Relaxed structures from a DFT study of Al in place of Zr at the 180° domain wall on (010) in polar orthorhombic (Pca21) ZrO2

They can include metastable forms and reference structures, such as a clean host or a free molecule. Learned potentials proposed many of the starting structures, and made any amorphous part.

The defect with the wall at one place (AlO176Zr87, charge -1), relaxed in r2SCAN+rVV10:
264
Lattice="5.0826 5.2714 0 -5.0826 5.2714 0 0.0003 -0.0006 55.8337" pbc="T T T"
O -1.298 1.55 0.058
O -3.84 6.326 0.06
O 1.243 6.326 0.06
O -1.298 6.821 0.058
Zr 0.01 2.646 1.23
Zr -2.526 5.235 1.231
Zr 2.556 5.235 1.231
Zr 0.01 7.917 1.23
O 1.239 1.63 2.539
O -1.264 3.655 2.53
O -3.806 4.233 2.53
O 1.277 4.233 2.53
O -1.301 6.258 2.537
O 3.781 6.258 2.537
O 1.239 6.902 2.539
O -1.264 8.927 2.53
Zr 2.519 2.643 3.791
Zr -0.018 5.252 3.791
Zr 5.064 5.252 3.791
Zr 2.519 7.914 3.791
O -1.26 1.565 5.001
O -3.802 6.335 5.004
O 1.281 6.335 5.004
O -1.259 6.836 5.002
O 1.379 3.736 5.147
O -1.162 4.165 5.149
O 3.921 4.165 5.149
O 1.379 9.007 5.147
Zr 0.072 2.527 6.28
Zr -2.467 5.377 6.28
Zr 2.616 5.377 6.28
Zr 0.072 7.799 6.28
O 1.8 1.883 7.327
O -0.741 6.025 7.328
O 4.341 6.025 7.328
O 1.8 7.154 7.327
O -0.785 3.4 7.908
O -3.327 4.508 7.908
O 1.756 4.508 7.908
O -0.785 8.672 7.908
Zr -2.529 2.78 8.966
Zr 2.554 2.779 8.966
Zr 0.013 5.129 8.967
Zr 0.013 10.401 8.967
O -1.241 1.443 9.989
O -3.783 6.467 9.989
O 1.3 6.467 9.989
O -1.241 6.715 9.989
O 1.302 3.837 10.332
O -1.24 4.074 10.333
O 3.843 4.074 10.333
O 1.302 9.109 10.332
Zr 0.02 2.486 11.35
Zr -2.521 5.426 11.349
Zr 2.562 5.426 11.349
Zr 0.02 7.758 11.35
O 1.831 1.926 12.361
O -0.711 5.988 12.361
O 4.372 5.988 12.361
O 1.831 7.198 12.361
O -0.715 3.352 13.035
O -3.256 4.562 13.035
O 1.826 4.562 13.035
O -0.715 8.624 13.035
Zr -2.528 2.793 14.051
Zr 2.555 2.793 14.051
Zr 0.014 5.123 14.051
Zr 0.014 10.395 14.051
O -1.249 1.441 15.064
O -3.79 6.476 15.064
O 1.292 6.476 15.064
O -1.249 6.713 15.064
O 1.288 3.835 15.408
O -1.253 4.083 15.408
O 3.829 4.083 15.408
O 1.288 9.106 15.408
Zr -0.002 2.5 16.435
Zr -2.543 5.419 16.434
Zr 2.54 5.419 16.434
Zr -0.002 7.772 16.435
O 1.741 1.879 17.487
O -0.8 6.041 17.487
O 4.282 6.041 17.487
O 1.741 7.151 17.487
O -0.767 3.395 18.07
O -3.308 4.526 18.069
O 1.774 4.526 18.069
O -0.767 8.666 18.07
Zr -2.498 2.753 19.121
Zr 2.585 2.753 19.121
Zr 0.045 5.172 19.121
Zr 0.045 10.443 19.121
O -1.19 1.543 20.247
O -3.731 6.384 20.245
O 1.352 6.384 20.245
O -1.19 6.815 20.247
O 1.246 3.712 20.396
O -1.296 4.216 20.394
O 3.787 4.216 20.394
O 1.246 8.983 20.396
Zr -0.064 2.639 21.611
Zr -2.601 5.294 21.61
Zr 2.481 5.294 21.61
Zr -0.064 7.911 21.611
O 1.232 1.62 22.866
O -1.355 3.648 22.857
O -3.895 4.291 22.859
O 1.187 4.291 22.859
O -1.31 6.319 22.867
O 3.773 6.319 22.867
O 1.232 6.892 22.866
O -1.354 8.92 22.857
Zr -0.039 0.042 24.17
Zr 2.498 2.633 24.17
Zr -0.039 5.313 24.17
Zr 2.498 7.905 24.17
O 1.182 3.727 25.338
O -1.36 4.224 25.336
O 3.723 4.224 25.336
O 1.182 8.998 25.339
O -1.4 1.548 25.479
O -3.942 6.403 25.477
O 1.141 6.403 25.477
O -1.401 6.82 25.479
Zr -0.131 2.769 26.654
Zr -2.67 5.185 26.654
Zr 2.413 5.186 26.654
Zr -0.131 8.04 26.654
O -1.861 3.412 27.665
O 3.222 3.412 27.666
O 0.68 4.546 27.664
O 0.68 9.817 27.666
O 0.756 1.886 28.239
O -1.785 6.073 28.239
O 3.297 6.072 28.239
O 0.756 7.157 28.24
Zr -0.059 0.169 29.339
Zr -0.057 5.441 29.336
Zr -2.601 7.79 29.338
Zr 2.484 7.79 29.339
O 1.179 3.853 30.322
O -1.362 4.108 30.321
O 3.72 4.107 30.326
O 1.179 9.125 30.325
O -1.335 1.461 30.668
O -3.877 6.499 30.669
O 1.205 6.503 30.67
O -1.335 6.731 30.669
Zr -0.073 2.822 31.724
Zr -2.609 5.144 31.718
Zr 2.463 5.143 31.722
Zr -0.072 8.087 31.72
O -1.897 3.366 32.692
O 3.193 3.372 32.695
O -4.423 4.588 32.701
O 0.638 4.604 32.688
O 0.682 1.946 33.37
O -1.866 6.019 33.372
O 3.215 6.024 33.371
O 0.67 7.227 33.385
Zr -0.055 0.19 34.408
Zr -0.061 5.458 34.439
Zr -2.577 7.772 34.426
Zr 2.478 7.788 34.427
O 1.193 3.867 35.36
O -1.366 4.098 35.382
O 3.742 4.098 35.375
O 1.179 9.146 35.436
O -1.315 1.453 35.733
O -3.861 6.505 35.748
O 1.229 6.511 35.761
O -1.31 6.725 35.758
Zr -0.04 2.803 36.771
Zr -2.645 5.125 36.824
Zr 2.504 5.137 36.767
Zr -0.054 8.118 36.842
O -1.867 3.344 37.724
O 3.16 3.307 37.702
O 0.7 4.557 37.743
O -4.435 4.599 37.912
O 0.65 1.896 38.437
O -1.768 5.972 38.416
O 3.3 5.951 38.415
O 0.74 7.183 38.442
Al -0.158 0.319 39.328
Zr 0.039 5.417 39.45
Zr -2.558 7.679 39.417
Zr 2.574 7.731 39.439
O -1.079 9.412 40.339
O 1.36 3.802 40.426
O -1.191 4.046 40.411
O 1.441 8.952 40.578
O -1.226 1.413 40.741
O -3.85 6.343 40.672
O 1.299 6.403 40.797
O -1.272 6.69 40.792
Zr -2.546 5.088 41.728
Zr 2.669 5.083 41.711
Zr 0.053 8.053 41.742
Zr 0.056 2.754 41.753
O -1.769 8.601 42.748
O -1.714 3.327 42.805
O -4.303 4.523 42.83
O 0.81 4.522 42.782
O 0.796 1.888 43.446
O -1.784 5.948 43.47
O 3.325 5.961 43.455
O 0.761 7.18 43.478
Zr 0.042 5.393 44.413
Zr -2.488 7.718 44.434
Zr 2.579 7.725 44.435
Zr 0.043 0.139 44.463
O 1.317 3.816 45.474
O -1.224 4.033 45.483
O 3.855 4.028 45.466
O 1.318 9.096 45.489
O -1.253 1.402 45.847
O 1.288 6.447 45.844
O -3.789 6.465 45.847
O -1.254 6.673 45.85
Zr 0.038 2.774 46.81
Zr -2.498 5.091 46.811
Zr 2.575 5.088 46.807
Zr 0.039 8.033 46.809
O -1.779 3.33 47.86
O -4.325 4.535 47.854
O 0.762 4.533 47.856
O -1.781 8.597 47.852
O 0.73 1.91 48.54
O -1.81 5.953 48.542
O 3.269 5.952 48.537
O 0.731 7.179 48.539
Zr 0.008 0.132 49.51
Zr 0.009 5.403 49.515
Zr -2.533 7.731 49.512
Zr 2.55 7.73 49.514
O 1.282 3.817 50.562
O -1.259 4.048 50.563
O 3.823 4.047 50.561
O 1.282 9.088 50.561
O -1.284 1.422 50.908
O -3.825 6.442 50.908
O 1.257 6.441 50.908
O -1.283 6.694 50.908
Zr 0.015 2.759 51.895
Zr -2.526 5.107 51.896
Zr 2.557 5.106 51.896
Zr 0.015 8.031 51.895
O -1.715 3.39 52.992
O -4.257 4.477 52.992
O 0.827 4.476 52.992
O -1.715 8.661 52.992
O 0.747 1.863 53.566
O -1.795 6.004 53.566
O 3.288 6.004 53.566
O 0.747 7.135 53.565
Zr -0.065 0.09 54.58
Zr -0.065 5.361 54.58
Zr -2.608 7.781 54.58
Zr 2.474 7.781 54.579
O 1.198 3.728 55.752
O -1.343 4.146 55.754
O 3.74 4.146 55.753
O 1.198 8.999 55.752

The defect with the wall at one place (AlO176Zr87, charge -1), relaxed in r2SCAN+rVV10:
264
Lattice="5.0826 5.2714 0 -5.0826 5.2714 0 0.0003 -0.0006 55.8337" pbc="T T T"
O -1.284 1.559 0.078
O -3.825 6.327 0.076
O 1.258 6.327 0.075
O -1.284 6.831 0.078
Zr 0.026 2.632 1.292
Zr -2.52 5.248 1.291
Zr 2.563 5.248 1.291
Zr 0.026 7.904 1.292
O 1.315 1.622 2.539
O -1.271 3.65 2.547
O -3.812 4.223 2.547
O 1.271 4.223 2.547
O -1.227 6.251 2.541
O 3.855 6.251 2.541
O 1.315 6.894 2.538
O -1.271 8.921 2.547
Zr -2.537 2.637 3.851
Zr 0 5.228 3.851
Zr -2.537 7.909 3.851
Zr 0 10.5 3.851
O -1.222 1.544 5.02
O -3.762 6.317 5.018
O 1.321 6.317 5.017
O -1.222 6.815 5.02
O 1.361 3.721 5.16
O -1.181 4.139 5.158
O 3.902 4.139 5.158
O 1.361 8.993 5.16
Zr 0.091 2.501 6.336
Zr -2.453 5.355 6.335
Zr 2.63 5.356 6.336
Zr 0.091 7.773 6.335
O -0.72 5.996 7.346
O 4.363 5.996 7.347
O -3.262 7.129 7.347
O 1.821 7.129 7.346
O -0.798 3.385 7.92
O -3.338 4.468 7.92
O 1.743 4.468 7.919
O -0.798 8.656 7.92
Zr -2.524 2.751 9.02
Zr 2.56 2.751 9.019
Zr 0.017 5.1 9.017
Zr 0.018 10.372 9.02
O -1.22 1.417 10.006
O -3.761 6.434 10.007
O 1.321 6.433 10.002
O -1.22 6.688 10.004
O 1.294 3.81 10.35
O 1.295 9.08 10.349
O -1.245 4.038 10.351
O 3.836 4.042 10.35
Zr 0.031 2.454 11.401
Zr -2.504 5.398 11.403
Zr 2.568 5.397 11.399
Zr 0.032 7.72 11.405
O -0.68 5.937 12.369
O 4.382 5.953 12.381
O -3.235 7.17 12.376
O 1.855 7.175 12.373
O -0.712 3.314 13.066
O -3.257 4.517 13.051
O 1.823 4.523 13.053
O -0.724 8.596 13.051
Zr -2.519 2.753 14.109
Zr 2.534 2.769 14.108
Zr 0.018 5.083 14.12
Zr 0.013 10.351 14.089
O -1.236 6.674 15.041
O -1.221 1.395 15.118
O -3.785 6.443 15.056
O 1.323 6.444 15.063
O 1.267 3.816 15.439
O -1.271 4.031 15.442
O 3.819 4.036 15.429
O 1.273 9.088 15.414
Zr -2.547 5.404 16.449
Zr 0.012 2.423 16.524
Zr 2.602 5.416 16.505
Zr -0.002 7.738 16.452
O 1.881 1.963 17.383
O -0.743 5.985 17.424
O 1.825 7.197 17.406
O 4.392 5.943 17.594
O -0.783 3.358 18.123
O -3.344 4.591 18.096
O 1.726 4.569 18.097
O -0.692 8.645 18.118
Al 0.114 10.223 19.009
Zr -2.616 2.811 19.12
Zr 2.516 2.863 19.097
Zr -0.08 5.125 19.131
O 1.036 1.13 20.02
O 1.148 6.496 20.092
O -1.402 6.74 20.108
O -1.484 1.591 20.261
O 3.809 4.201 20.351
O 1.185 9.129 20.423
O 1.231 3.853 20.473
O -1.341 4.14 20.477
Zr -0.095 2.491 21.424
Zr -2.711 5.46 21.392
Zr 2.504 5.455 21.409
Zr -0.098 7.788 21.434
O 1.727 1.941 22.43
O -0.851 6.021 22.464
O 4.262 6.02 22.511
O 1.673 7.215 22.486
O -3.366 4.581 23.136
O -0.838 8.655 23.126
O -0.803 3.362 23.159
O 1.742 4.594 23.15
Zr -2.621 2.817 24.117
Zr 2.446 2.824 24.115
Zr -0.084 5.149 24.094
Zr -0.085 10.404 24.143
O 1.186 1.243 25.147
O -1.36 1.447 25.17
O 1.183 6.509 25.164
O -1.358 6.726 25.154
O 1.212 3.869 25.53
O -1.329 4.095 25.525
O 3.747 4.077 25.528
O 1.211 9.14 25.528
Zr -0.08 2.51 26.49
Zr -2.617 5.455 26.488
Zr 2.457 5.452 26.492
Zr -0.08 7.769 26.491
O 1.739 1.945 27.534
O -0.803 6.009 27.537
O 4.283 6.007 27.535
O 1.737 7.213 27.541
O -0.772 3.363 28.221
O -3.311 4.59 28.218
O 1.769 4.59 28.223
O -0.772 8.633 28.222
Zr -2.591 2.813 29.195
Zr 2.492 2.812 29.194
Zr -0.05 5.139 29.196
Zr -0.049 10.41 29.192
O -1.323 1.454 30.242
O -3.864 6.495 30.242
O 1.218 6.495 30.244
O -1.323 6.725 30.243
O 1.242 3.848 30.589
O -1.298 4.101 30.59
O 3.784 4.1 30.589
O 1.243 9.12 30.589
Zr -0.056 2.511 31.576
Zr -2.598 5.436 31.577
Zr 2.485 5.435 31.577
Zr -0.057 7.784 31.576
O 1.674 1.881 32.673
O -0.867 6.066 32.674
O 4.216 6.066 32.673
O 1.674 7.152 32.674
O -0.787 3.408 33.247
O -3.328 4.539 33.247
O 1.755 4.539 33.248
O -0.787 8.679 33.247
Zr -2.514 2.761 34.26
Zr 2.568 2.761 34.261
Zr 0.025 5.181 34.261
Zr 0.024 10.453 34.261
O -1.238 1.543 35.433
O -3.779 6.396 35.435
O 1.303 6.396 35.436
O -1.238 6.815 35.433
O 1.258 3.722 35.573
O -1.283 4.217 35.575
O 3.8 4.217 35.575
O 1.257 8.993 35.572
Zr -0.05 2.626 36.745
Zr -2.596 5.308 36.746
Zr 2.487 5.308 36.745
Zr -0.05 7.897 36.745
O 1.224 1.617 38.045
O -1.317 6.31 38.045
O 3.766 6.31 38.045
O 1.223 6.888 38.046
O -1.28 3.642 38.053
O -3.822 4.285 38.051
O 1.261 4.285 38.051
O -1.28 8.913 38.054
Zr 2.525 2.629 39.306
Zr -0.02 5.291 39.306
Zr 5.062 5.291 39.306
Zr 2.525 7.9 39.306
O 1.221 3.707 40.516
O -1.32 4.208 40.519
O 3.763 4.208 40.519
O 1.221 8.978 40.516
O -1.417 1.536 40.662
O -3.959 6.378 40.664
O 1.124 6.378 40.665
O -1.417 6.807 40.662
Zr -0.11 2.744 41.795
Zr -2.654 5.166 41.795
Zr 2.429 5.166 41.795
Zr -0.11 8.016 41.795
O -1.839 3.388 42.842
O 3.244 3.388 42.842
O 0.703 4.518 42.842
O 0.703 9.79 42.842
O 0.747 1.871 43.423
O -1.794 6.035 43.423
O 3.289 6.035 43.423
O 0.747 7.143 43.423
Zr -0.051 0.142 44.481
Zr -0.051 5.414 44.481
Zr -2.592 7.763 44.48
Zr 2.491 7.763 44.48
O 1.203 3.828 45.504
O -1.338 4.075 45.504
O 3.745 4.075 45.504
O 1.203 9.099 45.504
O -1.339 1.434 45.847
O -3.88 6.469 45.848
O 1.202 6.469 45.848
O -1.339 6.706 45.847
Zr -0.058 2.785 46.865
Zr -2.6 5.117 46.864
Zr 2.483 5.117 46.864
Zr -0.058 8.056 46.865
O -1.868 3.345 47.876
O 3.214 3.345 47.876
O 0.673 4.555 47.876
O 0.673 9.826 47.876
O 0.677 1.919 48.55
O -1.864 5.98 48.55
O 3.219 5.98 48.55
O 0.677 7.19 48.55
Zr -0.051 0.148 49.566
Zr -0.051 5.419 49.566
Zr -2.592 7.75 49.566
Zr 2.49 7.75 49.566
O 1.211 3.83 50.579
O -1.33 4.066 50.579
O 3.753 4.066 50.579
O 1.211 9.101 50.579
O -1.326 1.436 50.923
O -3.867 6.46 50.923
O 1.216 6.46 50.922
O -1.326 6.707 50.923
Zr -2.577 5.123 51.949
Zr 2.505 5.123 51.949
Zr -0.035 2.771 51.95
Zr -0.035 8.042 51.95
O -1.779 3.391 53.001
O -4.32 4.502 53.001
O 0.763 4.502 53.001
O -1.779 8.662 53.001
O 0.729 1.876 53.585
O -1.812 6.016 53.585
O 3.271 6.016 53.585
O 0.729 7.148 53.585
Zr -0.083 0.099 54.636
Zr -0.083 5.37 54.636
Zr -2.622 7.789 54.636
Zr 2.461 7.789 54.636
O 1.153 3.728 55.762
O -1.389 4.158 55.76
O 3.694 4.158 55.76
O 1.153 8.999 55.762

The defect with the wall at one place (AlO176Zr87, charge -1), relaxed in r2SCAN+rVV10:
264
Lattice="5.0826 5.2714 0 -5.0826 5.2714 0 0.0003 -0.0006 55.8337" pbc="T T T"
O -1.301 1.571 0.065
O -3.843 6.342 0.065
O 1.24 6.342 0.065
O -1.301 6.842 0.065
Zr 0.008 2.652 1.265
Zr -2.533 5.26 1.266
Zr 2.549 5.26 1.266
Zr 0.008 7.923 1.265
O 1.282 1.641 2.531
O -1.279 3.67 2.534
O -3.821 4.242 2.534
O 1.262 4.242 2.534
O -1.26 6.271 2.53
O 3.823 6.272 2.53
O 1.282 6.913 2.531
O -1.279 8.942 2.534
Zr -2.555 2.658 3.824
Zr 2.527 2.658 3.824
Zr -0.014 5.255 3.824
Zr -0.014 10.527 3.824
O -1.241 1.57 5.004
O -3.783 6.343 5.004
O 1.3 6.343 5.004
O -1.241 6.841 5.004
O 1.358 3.747 5.146
O -1.183 4.166 5.147
O 3.9 4.166 5.147
O 1.358 9.019 5.146
Zr 0.077 2.53 6.308
Zr -2.464 5.383 6.308
Zr 2.619 5.383 6.308
Zr 0.077 7.801 6.308
O 1.809 1.888 7.33
O -0.732 6.026 7.33
O 4.35 6.026 7.33
O 1.809 7.159 7.33
O -0.798 3.411 7.907
O -3.339 4.503 7.907
O 1.744 4.503 7.907
O -0.798 8.682 7.907
Zr -2.529 2.782 8.992
Zr 2.553 2.782 8.992
Zr 0.012 5.132 8.992
Zr 0.012 10.403 8.992
O -1.23 1.448 9.989
O -3.771 6.466 9.989
O 1.311 6.466 9.989
O -1.23 6.719 9.989
O 1.294 3.841 10.333
O -1.248 4.073 10.334
O 3.835 4.073 10.333
O 1.294 9.112 10.334
Zr 0.025 2.486 11.375
Zr -2.516 5.428 11.374
Zr 2.566 5.428 11.374
Zr 0.025 7.757 11.374
O 1.841 1.931 12.36
O -0.7 5.983 12.36
O 4.382 5.984 12.361
O 1.841 7.203 12.361
O -0.717 3.357 13.036
O -3.258 4.558 13.036
O 1.824 4.558 13.036
O -0.717 8.628 13.036
Zr -2.525 2.791 14.076
Zr 2.557 2.791 14.076
Zr 0.016 5.124 14.076
Zr 0.016 10.395 14.076
O -1.234 1.441 15.063
O -3.777 6.474 15.06
O 1.308 6.474 15.062
O -1.234 6.711 15.06
O 1.284 3.839 15.408
O -1.257 4.076 15.41
O 3.825 4.077 15.409
O 1.284 9.109 15.409
Zr 0.008 2.498 16.459
Zr -2.535 5.419 16.458
Zr 2.549 5.42 16.457
Zr 0.008 7.766 16.458
O 1.773 1.892 17.47
O -0.77 6.022 17.473
O 4.31 6.028 17.48
O 1.769 7.16 17.483
O -0.762 3.389 18.081
O -3.302 4.521 18.076
O 1.777 4.525 18.072
O -0.761 8.662 18.072
Zr 2.583 2.755 19.144
Zr 0.045 5.165 19.146
Zr 0.044 10.436 19.146
Zr -2.497 2.754 19.152
O -1.165 1.54 20.242
O -3.697 6.378 20.204
O 1.375 6.383 20.234
O -1.161 6.806 20.214
O 1.242 3.722 20.403
O -1.297 4.202 20.415
O 3.779 4.203 20.398
O 1.245 8.994 20.421
Zr -0.051 2.638 21.635
Zr -2.595 5.308 21.63
Zr 2.494 5.302 21.639
Zr -0.046 7.867 21.624
O 1.325 1.627 22.774
O -1.218 6.287 22.796
O 1.319 6.908 22.828
O -1.284 3.639 22.927
O -3.809 4.26 22.939
O 1.245 4.282 22.892
O 3.843 6.312 22.85
O -1.289 8.92 22.872
Zr 2.503 2.654 24.173
Zr -0.052 5.27 24.215
Zr 5.04 5.26 24.156
Zr 2.499 7.927 24.215
O -3.801 6.294 25.31
O -1.244 6.903 25.345
O 1.169 3.665 25.369
O -1.374 4.269 25.421
O 3.722 4.271 25.353
O 1.271 6.301 25.411
O -1.316 1.591 25.485
O 1.211 8.943 25.489
Zr -0.07 2.698 26.692
Zr -0.08 7.905 26.724
Zr -2.745 5.224 26.772
Zr 2.545 5.271 26.752
O -1.602 8.811 27.72
O 1.302 1.652 27.775
O -1.53 3.593 27.863
O 1.046 4.286 27.858
O -4.157 4.337 28.008
O -1.319 6.258 27.966
O 1.245 6.878 27.971
O 3.825 6.194 28.168
Zr -0.024 5.31 29.222
Al 5.026 5.284 29.227
Zr -2.593 7.799 29.171
Zr 2.559 7.779 29.289
O 3.933 4.214 30.263
O -4.016 6.265 30.334
O 1.31 3.684 30.398
O -1.256 4.161 30.389
O 1.382 8.877 30.521
O 1.134 6.335 30.558
O -1.439 6.77 30.573
O -1.461 1.535 30.756
Zr 2.548 5.129 31.621
Zr -2.681 5.157 31.607
Zr -0.072 8.01 31.638
Zr -0.079 2.774 31.673
O 0.768 4.532 32.706
O -1.803 8.667 32.669
O 0.701 9.809 32.709
O -1.766 3.437 32.769
O 0.787 1.858 33.258
O -1.796 6.034 33.285
O 3.268 6.009 33.348
O 0.74 7.176 33.317
Zr -0.041 0.145 34.341
Zr -0.044 5.41 34.301
Zr -2.563 7.757 34.316
Zr 2.506 7.759 34.333
O 1.23 3.827 35.361
O -1.308 4.08 35.392
O 3.771 4.062 35.362
O 1.229 9.111 35.373
O -1.33 1.436 35.737
O -3.871 6.483 35.707
O 1.2 6.467 35.724
O -1.338 6.71 35.717
Zr -0.042 2.798 36.707
Zr -2.587 5.122 36.707
Zr 2.493 5.116 36.7
Zr -0.044 8.055 36.703
O -1.866 3.349 37.743
O 3.216 3.344 37.732
O 0.681 4.563 37.738
O 0.671 9.837 37.73
O 0.669 1.932 38.425
O -1.871 5.976 38.427
O 3.203 5.972 38.427
O 0.665 7.207 38.43
Zr -0.046 0.161 39.406
Zr -0.043 5.433 39.41
Zr -2.585 7.749 39.407
Zr 2.497 7.747 39.408
O 1.226 3.854 40.425
O -1.314 4.055 40.426
O 3.767 4.054 40.424
O 1.226 9.127 40.423
O -1.329 1.421 40.802
O -3.871 6.488 40.801
O 1.211 6.488 40.805
O -1.329 6.693 40.802
Zr -0.043 2.796 41.774
Zr -2.585 5.114 41.774
Zr 2.499 5.112 41.774
Zr -0.043 8.068 41.774
O -1.877 3.34 42.793
O 3.206 3.34 42.793
O 0.666 4.568 42.793
O 0.664 9.841 42.792
O 0.656 1.939 43.496
O -1.886 5.97 43.496
O 3.197 5.97 43.497
O 0.655 7.211 43.497
Zr -0.046 0.163 44.48
Zr -0.047 5.434 44.479
Zr -2.588 7.747 44.48
Zr 2.495 7.747 44.479
O 1.223 3.855 45.487
O -1.319 4.054 45.487
O 3.764 4.054 45.487
O 1.223 9.127 45.487
O -1.328 1.421 45.865
O -3.869 6.488 45.865
O 1.214 6.488 45.865
O -1.328 6.693 45.865
Zr -0.043 2.796 46.845
Zr -2.584 5.114 46.845
Zr 2.499 5.114 46.845
Zr -0.043 8.067 46.845
O -1.868 3.345 47.862
O 3.215 3.345 47.862
O 0.673 4.565 47.862
O 0.673 9.836 47.862
O 0.663 1.935 48.553
O -1.878 5.976 48.553
O 3.204 5.976 48.553
O 0.663 7.206 48.553
Zr -0.051 0.157 49.548
Zr -0.051 5.429 49.548
Zr -2.593 7.753 49.548
Zr 2.49 7.753 49.548
O 1.217 3.842 50.568
O -1.325 4.069 50.568
O 3.758 4.069 50.568
O 1.217 9.113 50.568
O -1.329 1.441 50.917
O -3.87 6.469 50.917
O 1.212 6.469 50.917
O -1.329 6.713 50.917
Zr -0.036 2.781 51.928
Zr -2.577 5.13 51.928
Zr 2.506 5.13 51.928
Zr -0.036 8.053 51.928
O -1.778 3.402 52.991
O -4.32 4.509 52.991
O 0.763 4.509 52.991
O -1.778 8.673 52.991
O 0.716 1.888 53.576
O -1.825 6.022 53.576
O 3.257 6.023 53.576
O 0.716 7.16 53.576
Zr -0.091 0.111 54.613
Zr -0.091 5.383 54.613
Zr -2.633 7.8 54.613
Zr 2.45 7.8 54.613
O 1.154 3.744 55.751
O -1.388 4.167 55.752
O 3.695 4.167 55.752
O 1.153 9.015 55.751
